Relaxed structures from a DFT study of these cases:
- a 2-atom Au cluster on graphene
- a single Au adatom on graphene
- a 3-atom Au cluster on graphene
- a 4-atom Au cluster on graphene
- a 5-atom Au cluster on graphene
- a 6-atom Au cluster on graphene

They can include metastable forms and reference structures, such as a clean host or a free molecule. Learned potentials proposed many of the starting structures, and made any amorphous part.

A slab (Au3C50, net moment 1 μB), relaxed in r2SCAN+rVV10:
53
Lattice="12.2745 0 0 6.1372 10.63 0 0 0 18.5" pbc="T T F"
C 4.911 -0.001 1.98
C 1.231 0.705 2.012
C 3.684 0.708 1.983
C 6.137 0.708 1.975
C 8.591 0.707 1.983
C 11.044 0.704 2.012
C 1.241 2.116 2.045
C 3.685 2.125 1.98
C 6.137 2.126 1.966
C 8.59 2.125 1.98
C 11.034 2.116 2.045
C 2.459 2.832 2.006
C 4.911 2.835 1.968
C 7.364 2.835 1.968
C 9.816 2.832 2.007
C 2.458 4.255 2.009
C 4.911 4.252 1.968
C 7.364 4.252 1.968
C 9.816 4.255 2.009
C 3.684 4.962 1.982
C 6.138 4.961 1.967
C 8.59 4.962 1.982
C 3.683 6.379 1.985
C 6.137 6.379 1.975
C 8.591 6.38 1.985
C 11.044 6.382 2.021
C 13.505 6.382 2.021
C 4.911 7.088 1.98
C 7.364 7.088 1.98
C 9.817 7.089 1.995
C 12.274 7.088 2.02
C 14.732 7.089 1.995
C 4.91 8.504 1.987
C 7.365 8.504 1.987
C 9.819 8.505 1.988
C 12.274 8.503 1.999
C 14.729 8.505 1.988
C 6.137 9.214 1.994
C 8.592 9.212 1.986
C 11.047 9.213 1.989
C 13.502 9.212 1.99
C 15.957 9.212 1.986
C 6.137 10.629 2.011
C 8.595 10.628 1.99
C 13.501 10.629 1.98
C 15.954 10.628 1.991
C 12.274 2.823 2.136
C 12.274 4.264 2.14
C 11.035 4.97 2.053
C 13.514 4.97 2.052
Au 12.276 3.463 4.315
Au 12.282 1.949 6.424
Au 12.275 4.61 6.625

A slab (Au3C50, net moment 0.5 μB), relaxed in PBEsol:
53
Lattice="12.294 0 0 6.147 10.6469 0 0 0 18.5294" pbc="T T F"
C 0 0 2.011
C 4.918 -0.001 1.993
C 7.376 0 2.002
C 9.835 0 2.008
C 1.229 0.71 2.017
C 3.689 0.709 1.997
C 6.147 0.709 2
C 8.606 0.71 2.008
C 11.065 0.71 2.013
C 1.229 2.129 2.015
C 3.688 2.128 2.006
C 6.147 2.129 2.005
C 8.606 2.13 2.01
C 11.065 2.129 2.017
C 2.459 2.839 2.013
C 4.917 2.839 2.006
C 7.376 2.839 2.007
C 9.835 2.84 2.015
C 12.294 2.839 2.016
C 2.459 4.258 2.013
C 4.918 4.259 2.006
C 7.377 4.259 2.003
C 9.835 4.259 2.011
C 12.294 4.259 2.015
C 3.688 4.968 2.008
C 6.147 4.969 2.001
C 8.606 4.97 2
C 11.064 4.968 2.014
C 13.523 4.969 2.014
C 3.688 6.388 2.004
C 6.147 6.389 1.994
C 8.605 6.389 1.986
C 11.065 6.389 2.012
C 13.523 6.389 2.008
C 4.918 7.098 1.998
C 7.377 7.099 1.985
C 9.833 7.099 1.986
C 12.295 7.099 2.003
C 14.753 7.098 2.005
C 4.918 8.518 1.997
C 7.377 8.518 1.984
C 9.835 8.517 1.983
C 12.294 8.518 1.996
C 14.753 8.518 2.003
C 6.148 9.227 1.996
C 8.606 9.226 1.982
C 11.065 9.227 1.99
C 13.523 9.227 2
C 15.982 9.227 2.003
C 8.607 10.646 2.002
Au 1.908 0.073 5.137
Au 10.641 6.392 5.111
Au 9.363 8.565 5.268

A slab (Au3C50, net moment 0.4 μB), relaxed in rev-vdW-DF2:
53
Lattice="12.3195 0 0 6.1598 10.669 0 0 0 18.5679" pbc="T T F"
C 0 0 2.005
C 7.391 0 2.018
C 9.856 0 2.022
C 1.232 0.711 2.004
C 3.696 0.71 1.992
C 6.159 0.711 2.013
C 8.623 0.711 2.025
C 11.088 0.711 2.018
C 1.232 2.133 2.012
C 3.696 2.132 2.012
C 6.16 2.133 2.021
C 8.624 2.134 2.025
C 11.088 2.134 2.023
C 2.464 2.844 2.018
C 4.928 2.845 2.021
C 7.392 2.845 2.023
C 9.856 2.846 2.023
C 12.32 2.845 2.018
C 2.464 4.267 2.025
C 4.928 4.268 2.024
C 7.393 4.268 2.015
C 9.856 4.269 2.01
C 12.319 4.268 2.015
C 3.696 4.979 2.025
C 6.16 4.98 2.016
C 8.624 4.98 2.002
C 11.088 4.979 2.006
C 13.551 4.979 2.021
C 3.696 6.402 2.022
C 6.161 6.402 2.005
C 8.624 6.403 1.978
C 11.087 6.402 1.996
C 13.551 6.402 2.015
C 4.928 7.113 2.012
C 7.393 7.114 1.983
C 9.854 7.114 1.968
C 12.319 7.113 1.998
C 14.783 7.113 2.02
C 4.928 8.535 2.008
C 7.393 8.536 1.974
C 9.855 8.535 1.964
C 12.318 8.535 1.996
C 14.783 8.535 2.019
C 6.161 9.247 1.994
C 8.623 9.246 1.962
C 11.087 9.246 1.982
C 13.551 9.246 2.013
C 16.015 9.246 2.019
C 8.625 10.668 1.985
C 11.087 10.668 1.994
Au 1.901 0.096 5.201
Au 10.698 6.382 5.186
Au 9.378 8.573 5.269

A slab (Au3C50, net moment 1 μB), relaxed in PBEsol:
53
Lattice="12.294 0 0 6.147 10.6469 0 0 0 18.5294" pbc="T T F"
C 4.922 0.002 2.026
C 7.377 0 1.978
C 6.15 0.711 1.99
C 8.605 0.709 1.978
C 11.06 0.709 2.028
C 3.693 2.132 2.027
C 6.149 2.13 1.98
C 8.607 2.128 1.979
C 11.064 2.13 2.021
C 2.459 2.845 2.027
C 4.92 2.841 1.982
C 7.379 2.839 1.971
C 9.837 2.838 1.99
C 12.293 2.844 2.028
C 4.918 4.26 1.963
C 7.377 4.258 1.965
C 9.836 4.258 1.979
C 12.294 4.262 1.991
C 14.753 4.262 1.983
C 3.689 4.97 1.963
C 6.148 4.968 1.958
C 8.607 4.966 1.97
C 11.064 4.969 1.978
C 13.523 4.971 1.981
C 6.146 6.387 1.963
C 8.607 6.386 1.98
C 11.065 6.388 1.978
C 13.522 6.39 1.971
C 15.981 6.389 1.958
C 4.917 7.097 1.963
C 7.376 7.095 1.982
C 9.835 7.094 1.989
C 12.293 7.099 1.979
C 14.752 7.099 1.965
C 7.377 8.512 2.026
C 9.836 8.512 2.026
C 12.292 8.519 1.99
C 14.751 8.518 1.971
C 17.209 8.516 1.982
C 6.143 9.225 2.027
C 11.065 9.227 2.02
C 13.523 9.228 1.979
C 15.98 9.227 1.98
C 15.979 10.646 1.99
C 3.704 0.718 2.08
C 13.522 2.147 2.082
C 8.607 9.21 2.079
C 18.425 10.639 2.081
C 1.217 0.717 2.193
C 8.618 10.64 2.193
Au 1.852 0.351 4.322
Au 9.158 10.305 6.53
Au 0.734 1.021 6.555

A slab (Au3C50, net moment 1 μB), relaxed in rev-vdW-DF2:
53
Lattice="12.3195 0 0 6.1598 10.669 0 0 0 18.5679" pbc="T T F"
C 4.933 0.001 2.023
C 7.393 0 1.993
C 6.163 0.713 1.999
C 8.623 0.711 1.994
C 11.083 0.71 2.025
C 3.7 2.136 2.015
C 6.162 2.134 1.99
C 8.624 2.133 1.995
C 11.087 2.134 2.024
C 2.464 2.85 2.016
C 4.93 2.846 1.987
C 7.393 2.845 1.986
C 9.857 2.845 2.004
C 12.318 2.85 2.025
C 4.928 4.269 1.974
C 7.393 4.267 1.981
C 9.856 4.268 1.995
C 12.319 4.271 2
C 14.783 4.27 1.988
C 3.696 4.98 1.974
C 6.16 4.979 1.972
C 8.624 4.978 1.986
C 11.087 4.98 1.994
C 13.551 4.981 1.991
C 3.695 6.402 1.973
C 6.159 6.4 1.974
C 8.624 6.4 1.99
C 11.088 6.401 1.993
C 13.551 6.403 1.987
C 4.927 7.112 1.974
C 7.392 7.11 1.987
C 9.856 7.109 1.998
C 12.319 7.113 1.995
C 14.783 7.113 1.981
C 7.392 8.53 2.015
C 9.857 8.53 2.023
C 12.318 8.536 2.003
C 14.782 8.535 1.987
C 17.245 8.534 1.987
C 6.156 9.244 2.016
C 11.088 9.246 2.022
C 13.551 9.247 1.995
C 16.014 9.246 1.991
C 16.012 10.668 2
C 3.71 0.718 2.059
C 13.55 2.15 2.06
C 8.625 9.231 2.058
C 18.465 10.663 2.06
C 1.222 0.717 2.155
C 8.634 10.663 2.154
Au 1.856 0.35 4.344
Au 9.219 10.298 6.549
Au 0.732 1.025 6.599

A slab (Au4C50), relaxed in r2SCAN+rVV10:
54
Lattice="12.2745 0 0 6.1372 10.63 0 0 0 18.5" pbc="T T F"
C 2.458 0.003 2.019
C 4.911 0.001 1.994
C 7.365 0.001 1.987
C 9.818 0.001 1.988
C 12.271 0.003 2.01
C 1.227 0.709 2.021
C 3.685 0.711 2.003
C 6.138 0.71 1.994
C 8.591 0.71 1.993
C 11.044 0.711 1.998
C 1.227 2.125 2.01
C 3.683 2.127 2
C 6.137 2.126 2.003
C 8.592 2.127 2.004
C 11.046 2.127 2.001
C 2.455 2.834 2.002
C 4.91 2.834 1.998
C 7.365 2.836 2.012
C 9.82 2.834 2.002
C 12.274 2.834 2.003
C 2.454 4.251 1.989
C 4.907 4.25 1.991
C 7.365 4.251 2.018
C 9.822 4.25 1.999
C 12.275 4.251 1.994
C 3.681 4.96 1.983
C 6.134 4.957 2.003
C 8.596 4.958 2.009
C 11.048 4.96 1.992
C 13.502 4.96 1.985
C 6.125 6.369 2.013
C 8.604 6.37 2.021
C 11.049 6.377 1.982
C 13.502 6.378 1.973
C 15.955 6.377 1.97
C 4.907 7.084 1.98
C 9.823 7.084 1.995
C 12.275 7.086 1.973
C 14.729 7.086 1.966
C 9.823 8.506 2.001
C 12.276 8.504 1.973
C 14.729 8.504 1.967
C 17.18 8.506 1.984
C 6.124 9.221 2.023
C 8.604 9.221 2.037
C 11.049 9.214 1.985
C 13.502 9.213 1.973
C 15.955 9.214 1.974
C 7.365 7.076 2.098
C 7.364 8.513 2.11
Au 7.318 7.824 4.327
Au 7.454 5.391 5.551
Au 7.038 10.024 5.854
Au 7.186 7.62 6.889

A slab (Au4C50), relaxed in r2SCAN+rVV10:
54
Lattice="12.2745 0 0 6.1372 10.63 0 0 0 18.5" pbc="T T F"
C 6.136 4.96 1.934
C 6.138 6.378 1.941
C 7.365 7.088 1.934
C 0 0 2.012
C 2.455 0 2.008
C 4.91 0 2.014
C 7.365 0 2.019
C 9.82 0 2.022
C 1.227 0.709 2.015
C 3.682 0.709 2.013
C 6.137 0.709 2.012
C 8.592 0.709 2.019
C 11.047 0.708 2.022
C 1.228 2.126 2.023
C 3.683 2.126 2.008
C 6.137 2.126 1.992
C 8.592 2.126 2.005
C 11.047 2.126 2.025
C 2.455 2.834 2.015
C 4.91 2.835 1.988
C 7.364 2.834 1.98
C 9.819 2.834 2.014
C 12.274 2.834 2.026
C 2.455 4.252 2.012
C 4.91 4.252 1.964
C 7.362 4.251 1.951
C 9.821 4.252 2.005
C 12.275 4.252 2.025
C 3.683 4.96 1.989
C 8.592 4.961 1.974
C 11.048 4.961 2.014
C 13.502 4.96 2.022
C 3.682 6.377 1.998
C 8.592 6.381 1.951
C 11.047 6.378 2.005
C 13.502 6.378 2.022
C 4.91 7.086 1.98
C 9.82 7.088 1.98
C 12.274 7.087 2.019
C 14.729 7.086 2.018
C 4.91 8.504 1.998
C 7.365 8.504 1.964
C 9.82 8.505 1.993
C 12.274 8.504 2.02
C 14.729 8.504 2.023
C 6.138 9.213 1.99
C 8.592 9.213 1.988
C 11.047 9.213 2.012
C 13.502 9.213 2.025
C 15.957 9.212 2.018
Au 8.109 5.234 4.988
Au 5.829 3.884 5.203
Au 8.156 7.883 5.204
Au 5.877 6.532 5.251

A slab (Au4C50), relaxed in r2SCAN+rVV10:
54
Lattice="12.2745 0 0 6.1372 10.63 0 0 0 18.5" pbc="T T F"
C 4.912 -0.001 2.004
C 7.365 0 1.984
C 9.818 -0.001 1.993
C 3.686 0.707 2.024
C 6.138 0.708 1.987
C 8.591 0.709 1.98
C 11.044 0.707 2.009
C 3.686 2.128 2.004
C 6.138 2.126 1.981
C 8.591 2.126 1.974
C 11.043 2.128 1.987
C 2.466 2.844 2.015
C 4.912 2.836 1.984
C 7.365 2.835 1.976
C 9.817 2.836 1.971
C 12.262 2.845 2.002
C 2.457 4.256 1.978
C 4.911 4.253 1.983
C 7.365 4.253 1.983
C 9.819 4.253 1.971
C 12.272 4.256 1.966
C 3.684 4.963 1.978
C 6.138 4.962 1.988
C 8.592 4.962 1.984
C 11.045 4.963 1.964
C 13.502 4.962 1.967
C 3.682 6.379 1.982
C 6.137 6.378 2.001
C 8.592 6.378 2
C 11.046 6.378 1.974
C 13.503 6.376 1.971
C 4.909 7.086 1.998
C 7.365 7.087 2.015
C 9.82 7.086 1.997
C 12.274 7.086 1.978
C 14.729 7.085 1.979
C 4.908 8.502 2.01
C 7.365 8.502 2.04
C 9.822 8.502 2.017
C 12.275 8.503 1.99
C 14.729 8.502 1.988
C 6.135 9.209 2.038
C 8.595 9.209 2.046
C 11.048 9.211 2.007
C 13.502 9.212 1.988
C 15.956 9.211 1.999
C 1.228 0.699 2.124
C 13.501 2.136 2.093
C 8.603 10.622 2.069
C 18.401 10.622 2.058
Au 1.191 1.617 4.327
Au 12.655 6.239 5.102
Au 13.071 3.855 5.749
Au 1.166 1.505 6.868

A slab (Au4C50), relaxed in r2SCAN+rVV10:
54
Lattice="12.2745 0 0 6.1372 10.63 0 0 0 18.5" pbc="T T F"
C 2.454 0.001 1.985
C 4.909 -0.001 1.974
C 9.819 -0.001 1.976
C 12.274 0.001 1.992
C 1.227 0.71 1.989
C 3.682 0.708 1.98
C 6.137 0.706 1.97
C 8.592 0.706 1.963
C 11.046 0.709 1.982
C 3.68 2.125 1.992
C 6.137 2.121 1.986
C 8.595 2.121 1.966
C 11.046 2.128 1.972
C 13.5 2.126 1.989
C 2.453 2.834 1.998
C 4.907 2.832 2.007
C 7.367 2.819 2
C 9.82 2.834 1.969
C 12.273 2.835 1.98
C 9.825 4.252 1.981
C 12.275 4.252 1.983
C 14.726 4.251 2.009
C 3.678 4.96 2.037
C 8.606 4.967 2.017
C 11.05 4.962 1.979
C 13.501 4.961 1.998
C 8.596 6.381 2.005
C 11.049 6.378 1.984
C 13.502 6.378 2.001
C 15.956 6.379 2.038
C 4.908 7.091 2.044
C 7.365 7.091 2.024
C 9.822 7.088 1.985
C 12.276 7.087 1.989
C 14.73 7.087 2.015
C 7.365 8.506 2.005
C 9.82 8.505 1.982
C 12.275 8.504 1.983
C 14.729 8.504 1.999
C 17.183 8.507 2.016
C 6.137 9.214 2.007
C 8.593 9.214 1.988
C 11.047 9.213 1.977
C 13.502 9.212 1.984
C 15.956 9.214 1.996
C 13.503 10.629 1.97
C 4.898 4.247 2.056
C 7.374 4.246 2.092
C 6.129 4.965 2.121
C 6.136 6.391 2.067
Au 6.909 4.464 4.328
Au 10.338 1.256 5.1
Au 8.567 2.904 5.746
Au 6.806 4.501 6.869

A slab (Au4C50), relaxed in PBEsol:
54
Lattice="12.294 0 0 6.147 10.6469 0 0 0 18.5294" pbc="T T F"
C 0 0 1.988
C 2.458 0.001 1.988
C 4.917 0.001 1.973
C 7.376 -0.001 1.974
C 9.835 0 1.984
C 1.229 0.71 1.99
C 3.688 0.71 1.98
C 6.146 0.709 1.974
C 8.605 0.71 1.985
C 11.065 0.708 1.99
C 1.228 2.129 1.994
C 3.688 2.129 1.986
C 6.145 2.127 1.989
C 8.605 2.128 2.01
C 11.066 2.126 2.008
C 2.458 2.838 1.988
C 4.916 2.839 1.993
C 7.373 2.834 2.019
C 9.838 2.834 2.037
C 12.294 2.839 2.006
C 2.459 4.257 1.985
C 4.915 4.258 1.999
C 12.298 4.258 2.006
C 3.687 4.968 1.987
C 6.141 4.969 2.029
C 11.071 4.969 2.035
C 13.526 4.968 1.987
C 3.688 6.388 1.986
C 6.146 6.39 2.019
C 11.067 6.389 2.007
C 13.523 6.387 1.981
C 4.918 7.098 1.994
C 7.374 7.104 2.033
C 9.84 7.104 2.021
C 12.295 7.099 1.982
C 14.752 7.097 1.979
C 4.917 8.518 1.987
C 7.376 8.521 2.003
C 9.836 8.521 1.991
C 12.295 8.519 1.973
C 14.754 8.517 1.976
C 6.146 9.228 1.99
C 8.606 9.229 1.996
C 11.066 9.229 1.974
C 13.524 9.227 1.972
C 15.982 9.228 1.981
C 7.363 4.251 2.081
C 9.848 4.252 2.094
C 8.607 6.405 2.086
C 8.605 4.97 2.168
Au 8.63 4.985 4.399
Au 7.465 2.985 5.8
Au 9.757 7.005 5.803
Au 8.606 4.997 6.978

A slab (Au4C50), relaxed in rev-vdW-DF2:
54
Lattice="12.3195 0 0 6.1598 10.669 0 0 0 18.5679" pbc="T T F"
C 6.159 4.978 1.946
C 7.392 7.113 1.946
C 0.001 0 2.018
C 2.464 -0.001 2.013
C 4.928 0 2.019
C 7.391 0 2.026
C 9.856 0.001 2.029
C 1.233 0.711 2.02
C 3.696 0.711 2.018
C 6.16 0.711 2.017
C 8.623 0.711 2.026
C 11.088 0.711 2.029
C 1.232 2.134 2.029
C 3.695 2.134 2.013
C 6.159 2.134 1.998
C 8.623 2.134 2.012
C 11.088 2.134 2.032
C 2.464 2.846 2.02
C 4.927 2.845 1.994
C 7.391 2.844 1.988
C 9.856 2.844 2.022
C 12.32 2.845 2.033
C 2.464 4.268 2.018
C 4.928 4.268 1.972
C 7.389 4.266 1.965
C 9.857 4.267 2.017
C 12.32 4.268 2.032
C 3.696 4.979 1.995
C 8.623 4.979 1.992
C 11.088 4.979 2.022
C 13.552 4.979 2.029
C 3.696 6.401 2.003
C 6.16 6.401 1.952
C 8.623 6.404 1.965
C 11.087 6.402 2.012
C 13.551 6.402 2.029
C 4.928 7.113 1.987
C 9.856 7.113 1.988
C 12.319 7.113 2.026
C 14.783 7.113 2.024
C 4.928 8.536 2.003
C 7.391 8.535 1.972
C 9.856 8.535 1.998
C 12.32 8.536 2.026
C 14.784 8.535 2.029
C 6.16 9.247 1.995
C 8.623 9.246 1.994
C 11.088 9.247 2.017
C 13.552 9.246 2.031
C 16.016 9.247 2.024
Au 8.117 5.265 5.055
Au 5.82 3.901 5.332
Au 8.169 7.936 5.333
Au 5.867 6.575 5.374

A slab (Au4C50), relaxed in PBEsol:
54
Lattice="12.294 0 0 6.147 10.6469 0 0 0 18.5294" pbc="T T F"
C 3.693 0.708 2.036
C 6.148 0.71 1.975
C 8.604 0.71 1.966
C 11.06 0.708 2.021
C 3.694 2.131 2.016
C 6.149 2.129 1.967
C 8.604 2.129 1.959
C 11.059 2.132 2.001
C 2.474 2.85 2.045
C 4.921 2.841 1.977
C 7.376 2.841 1.958
C 9.832 2.841 1.966
C 12.279 2.849 2.033
C 2.462 4.263 1.993
C 4.919 4.261 1.97
C 7.377 4.26 1.965
C 9.835 4.261 1.967
C 12.291 4.263 1.989
C 3.691 4.971 1.972
C 6.148 4.97 1.971
C 8.605 4.97 1.971
C 11.062 4.971 1.975
C 13.524 4.969 1.99
C 3.689 6.389 1.973
C 6.147 6.389 1.986
C 8.606 6.389 1.99
C 11.063 6.388 1.99
C 13.524 6.386 1.99
C 4.917 7.098 1.984
C 7.377 7.1 2.005
C 9.836 7.097 1.996
C 12.294 7.096 2.001
C 14.753 7.097 1.979
C 7.376 8.517 2.042
C 9.837 8.515 2.017
C 12.295 8.514 1.996
C 14.752 8.515 1.981
C 17.209 8.516 2.003
C 6.144 9.224 2.045
C 11.066 9.225 2.006
C 13.523 9.225 1.982
C 15.981 9.226 1.99
C 11.068 10.645 2.001
C 13.523 10.645 1.971
C 15.979 10.646 1.987
C 13.523 2.143 2.146
C 8.608 9.224 2.054
C 8.618 10.639 2.097
C 18.428 10.639 2.086
C 1.229 0.698 2.178
Au 1.189 1.623 4.312
Au 12.678 6.026 5.201
Au 13.083 3.675 5.934
Au 1.183 1.263 6.84

A slab (Au4C50), relaxed in rev-vdW-DF2:
54
Lattice="12.3195 0 0 6.1598 10.669 0 0 0 18.5679" pbc="T T F"
C 7.392 -0.001 1.989
C 3.7 0.71 2.032
C 6.161 0.711 1.992
C 8.623 0.711 1.986
C 11.084 0.71 2.018
C 3.7 2.136 2.014
C 6.161 2.134 1.987
C 8.623 2.134 1.98
C 11.083 2.136 1.998
C 4.93 2.846 1.991
C 7.392 2.845 1.982
C 9.853 2.846 1.978
C 2.476 2.855 2.03
C 12.306 2.855 2.016
C 2.466 4.272 1.987
C 4.929 4.269 1.989
C 7.392 4.268 1.989
C 9.855 4.269 1.978
C 12.317 4.272 1.977
C 3.698 4.981 1.983
C 6.161 4.98 1.994
C 8.623 4.98 1.99
C 11.085 4.981 1.971
C 13.551 4.98 1.976
C 3.696 6.402 1.985
C 6.16 6.402 2.007
C 8.624 6.402 2.005
C 11.087 6.402 1.981
C 13.552 6.4 1.977
C 4.927 7.112 2.002
C 7.392 7.113 2.021
C 9.857 7.111 2.001
C 12.319 7.112 1.986
C 14.783 7.111 1.982
C 4.925 8.533 2.015
C 7.392 8.534 2.047
C 9.858 8.533 2.021
C 12.32 8.533 1.995
C 14.783 8.533 1.991
C 6.157 9.243 2.046
C 11.089 9.245 2.011
C 13.552 9.245 1.992
C 16.014 9.245 2.004
C 11.09 10.668 2.01
C 16.013 10.668 1.999
C 1.232 0.702 2.141
C 13.551 2.145 2.114
C 8.626 9.243 2.052
C 8.634 10.661 2.079
C 18.469 10.661 2.07
Au 1.193 1.624 4.356
Au 12.655 6.265 5.227
Au 13.09 3.85 5.835
Au 1.165 1.462 6.919

A slab (Au5C50, net moment 1 μB), relaxed in r2SCAN+rVV10:
55
Lattice="12.2745 0 0 6.1372 10.63 0 0 0 18.5" pbc="T T F"
C 2.454 0 1.945
C 1.228 0.709 1.945
C -0.001 0.001 1.952
C 7.364 0.001 1.994
C 9.819 -0.001 1.984
C 3.683 0.707 1.952
C 6.138 0.71 1.984
C 8.593 0.709 1.994
C 11.049 0.709 1.968
C 1.226 2.124 1.951
C 3.679 2.122 1.957
C 6.137 2.123 2
C 8.594 2.124 2.007
C 11.048 2.125 1.978
C 2.454 2.832 1.957
C 4.907 2.829 1.987
C 7.368 2.83 2.032
C 9.822 2.834 2.003
C 12.276 2.834 1.968
C 2.451 4.247 1.984
C 4.897 4.24 2.035
C 9.821 4.25 2.008
C 12.275 4.251 1.983
C 3.679 4.945 2.032
C 8.599 4.962 2.033
C 11.049 4.962 1.993
C 13.5 4.961 1.999
C 6.141 6.394 2.032
C 8.594 6.378 1.999
C 11.045 6.377 1.993
C 13.495 6.378 2.033
C 4.922 7.098 2.035
C 7.368 7.092 1.984
C 9.82 7.087 1.983
C 12.273 7.088 2.007
C 4.912 8.509 1.987
C 7.365 8.507 1.957
C 9.818 8.505 1.968
C 12.273 8.505 2.003
C 14.726 8.509 2.032
C 6.14 9.216 1.958
C 8.594 9.215 1.952
C 11.047 9.213 1.978
C 13.501 9.215 2.007
C 15.957 9.216 2
C 11.046 10.629 1.968
C 7.374 4.245 2.091
C 14.721 7.093 2.09
C 6.135 4.963 2.159
C 3.685 6.375 2.159
Au 6.19 4.927 4.476
Au 15.905 6.408 4.476
Au 4.91 5.666 6.72
Au 7.135 4.391 6.876
Au 14.959 6.939 6.876

A slab (Au5C50, net moment 1 μB), relaxed in r2SCAN+rVV10:
55
Lattice="12.2745 0 0 6.1372 10.63 0 0 0 18.5" pbc="T T F"
C 15.952 10.628 1.947
C 4.908 -0.001 2.024
C 7.363 0.001 1.995
C 1.228 0.702 1.998
C 3.683 0.709 2.027
C 6.137 0.71 2.013
C 8.592 0.711 1.958
C 11.047 0.709 1.958
C 3.683 2.125 2.039
C 6.137 2.126 2.011
C 8.589 2.126 1.963
C 11.043 2.129 1.954
C 4.912 2.835 2.029
C 7.365 2.837 1.992
C 9.819 2.836 1.958
C 12.27 2.839 1.996
C 2.456 4.253 2.038
C 4.909 4.251 2.025
C 7.364 4.253 1.997
C 9.819 4.252 1.98
C 12.273 4.254 2.004
C 3.685 4.963 2.028
C 6.138 4.962 2.009
C 8.594 4.962 1.991
C 11.048 4.962 1.995
C 13.504 4.962 2.025
C 3.682 6.379 2.011
C 6.137 6.378 1.998
C 8.592 6.377 1.996
C 11.046 6.378 2.008
C 13.501 6.377 2.023
C 4.912 7.087 1.993
C 7.367 7.087 1.992
C 9.821 7.087 2.004
C 12.276 7.087 2.02
C 14.731 7.087 2.012
C 4.908 8.502 1.967
C 7.364 8.503 1.982
C 9.819 8.503 2.009
C 12.273 8.503 2.023
C 14.729 8.503 1.994
C 6.138 9.211 1.961
C 8.594 9.211 1.997
C 11.048 9.213 2.02
C 13.503 9.214 2.013
C 15.957 9.212 1.96
C 6.136 10.625 1.955
C 8.592 10.627 2.006
C 1.226 2.125 2.05
C 2.46 2.838 2.051
Au 13.067 1.858 4.667
Au 10.757 0.609 4.864
Au 14.621 10.04 5.206
Au 12.18 1.354 7.066
Au 9.86 0.107 7.365

A slab (Au5C50, net moment 1 μB), relaxed in r2SCAN+rVV10:
55
Lattice="12.2745 0 0 6.1372 10.63 0 0 0 18.5" pbc="T T F"
C 4.91 2.835 1.946
C 4.91 4.252 1.916
C 3.683 4.961 1.926
C 6.137 4.961 1.926
C 3.683 6.378 1.949
C 6.137 6.378 1.95
C 0 0 2.025
C 2.455 0 2.022
C 4.91 0 2.017
C 7.365 0 2.021
C 9.82 0 2.024
C 1.227 0.709 2.021
C 3.683 0.709 2.008
C 6.137 0.709 2.007
C 8.592 0.709 2.02
C 11.047 0.709 2.026
C 1.228 2.126 2.01
C 3.683 2.126 1.976
C 6.137 2.126 1.976
C 8.592 2.126 2.008
C 11.047 2.126 2.026
C 2.455 2.835 1.979
C 7.365 2.835 1.978
C 9.82 2.834 2.019
C 12.274 2.834 2.019
C 2.456 4.253 1.957
C 7.364 4.252 1.957
C 9.819 4.252 2.017
C 12.275 4.252 2.017
C 8.592 4.96 1.995
C 11.047 4.96 2.027
C 13.502 4.96 1.994
C 8.592 6.378 2.008
C 11.047 6.378 2.032
C 13.502 6.378 2.007
C 4.91 7.086 1.961
C 7.364 7.087 1.99
C 9.82 7.087 2.03
C 12.274 7.087 2.029
C 14.73 7.087 1.988
C 4.91 8.504 1.998
C 7.364 8.504 2.012
C 9.82 8.504 2.033
C 12.275 8.504 2.032
C 14.73 8.504 2.011
C 6.137 9.213 2.013
C 8.592 9.213 2.027
C 11.047 9.213 2.033
C 13.502 9.213 2.026
C 15.957 9.213 2.012
Au 3.545 3.346 5.162
Au 6.187 3.301 5.162
Au 7.492 5.591 5.176
Au 14.598 5.681 5.176
Au 4.909 5.721 5.251

A slab (Au5C50, net moment 1 μB), relaxed in r2SCAN+rVV10:
55
Lattice="12.2745 0 0 6.1372 10.63 0 0 0 18.5" pbc="T T F"
C 9.818 0 1.937
C 8.592 0.708 1.945
C 14.729 8.505 1.945
C 15.956 9.213 1.937
C 0 0 1.986
C 2.455 0 2.02
C 4.91 0 2.011
C 7.365 0 1.962
C 1.227 0.708 2.01
C 3.683 0.708 2.022
C 6.137 0.709 1.994
C 11.046 0.708 1.97
C 1.227 2.126 2.018
C 3.682 2.126 2.025
C 6.137 2.126 2.005
C 8.592 2.125 1.976
C 11.047 2.126 1.99
C 2.455 2.834 2.026
C 4.91 2.834 2.021
C 7.364 2.835 2
C 9.82 2.835 1.99
C 12.274 2.835 2.012
C 2.455 4.252 2.021
C 4.91 4.252 2.019
C 7.365 4.252 2.015
C 9.82 4.252 2.012
C 12.274 4.252 2.02
C 3.682 4.961 2.013
C 6.137 4.961 2.017
C 8.592 4.961 2.018
C 11.047 4.961 2.021
C 13.502 4.961 2.018
C 3.683 6.378 1.989
C 6.137 6.378 2.009
C 8.592 6.378 2.023
C 11.047 6.378 2.021
C 13.502 6.378 2.002
C 4.91 7.086 1.988
C 7.365 7.087 2.015
C 9.82 7.087 2.024
C 12.274 7.087 2.007
C 14.73 7.087 1.977
C 4.909 8.504 1.968
C 7.365 8.504 2.009
C 9.82 8.504 2.022
C 12.275 8.504 1.994
C 6.138 9.213 1.985
C 8.592 9.213 2.019
C 11.047 9.213 2.011
C 13.502 9.213 1.962
Au 10.86 0.609 5.176
Au 8.544 1.868 5.2
Au 14.684 7.332 5.19
Au 16.996 8.598 5.189
Au 14.599 9.915 5.279
